Relaxed structures from a DFT study of a free-standing 1.24 nm thick (111) film of Cu (Fm-3m); 6 atomic layers, with 9 F atoms/nm² adsorbed in an ordered layer on the top face

They can include metastable forms, forms that only their symmetry keeps from distorting, and reference structures, such as a clean host or a free molecule. Many lattices were held, and may come from another functional.

A film (12 Cu and 1 F atoms), relaxed in PBEsol:
13
Lattice="3.7926 2.1896 0 -1.2642 2.1896 0 0 0 25.3" pbc="T T F"
Cu -0.007 1.436 7.543
Cu 1.255 3.624 7.54
Cu 0 2.889 9.577
Cu 2.526 2.888 9.578
Cu 1.27 2.142 11.634
Cu 2.537 4.333 11.627
Cu 0.013 1.388 13.689
Cu 1.286 3.583 13.693
Cu 0.032 2.832 15.724
Cu 2.569 2.836 15.781
Cu 1.339 2.113 17.734
Cu 2.535 4.263 17.826
F 0.191 1.441 19.167

A film (12 Cu and 1 F atoms), relaxed in PBEsol:
13
Lattice="3.7926 2.1896 0 -1.2642 2.1896 0 0 0 25.3" pbc="T T F"
Cu -0.011 1.365 7.559
Cu 1.25 3.553 7.556
Cu -0.012 2.824 9.593
Cu 2.514 2.823 9.593
Cu 1.242 2.089 11.649
Cu 2.51 4.28 11.641
Cu -0.034 1.352 13.704
Cu 1.24 3.547 13.707
Cu -0.033 2.812 15.738
Cu 2.503 2.817 15.795
Cu 1.264 2.102 17.75
Cu 2.461 4.252 17.841
F 0.11 1.435 19.183

A film (12 Cu and 1 F atoms), relaxed in r2SCAN:
13
Lattice="3.7926 2.1896 0 -1.2642 2.1896 0 0 0 25.3" pbc="T T F"
Cu -0.022 1.359 7.519
Cu 1.241 3.548 7.515
Cu -0.02 2.82 9.57
Cu 2.507 2.819 9.571
Cu 1.244 2.09 11.641
Cu 2.511 4.281 11.634
Cu -0.029 1.355 13.711
Cu 1.244 3.55 13.711
Cu -0.026 2.817 15.756
Cu 2.509 2.82 15.816
Cu 1.271 2.105 17.781
Cu 2.46 4.252 17.877
F 0.113 1.437 19.207

A film (12 Cu and 1 F atoms), relaxed in PBEsol:
13
Lattice="3.7926 2.1896 0 -1.2642 2.1896 0 0 0 25.3" pbc="T T F"
Cu 0.027 1.47 7.502
Cu 1.29 3.659 7.498
Cu 0.025 2.929 9.535
Cu 2.552 2.928 9.54
Cu -1.246 2.195 11.591
Cu 1.276 2.191 11.59
Cu 1.267 3.646 13.641
Cu 0 1.455 13.662
Cu 0.007 2.918 15.705
Cu 2.518 2.908 15.718
Cu 2.501 4.358 17.713
Cu 1.297 2.203 17.779
F -0.139 2.834 19.146

A film (12 Cu and 1 F atoms), relaxed in r2SCAN:
13
Lattice="3.7926 2.1896 0 -1.2642 2.1896 0 0 0 25.3" pbc="T T F"
Cu 0.003 1.456 7.469
Cu 1.266 3.646 7.468
Cu 0.005 2.918 9.516
Cu 2.534 2.918 9.52
Cu -1.255 2.19 11.583
Cu 1.268 2.187 11.582
Cu 1.269 3.647 13.647
Cu 0.001 1.455 13.664
Cu 0.018 2.925 15.716
Cu 2.529 2.915 15.737
Cu 2.524 4.372 17.741
Cu 1.325 2.22 17.81
F -0.111 2.85 19.168
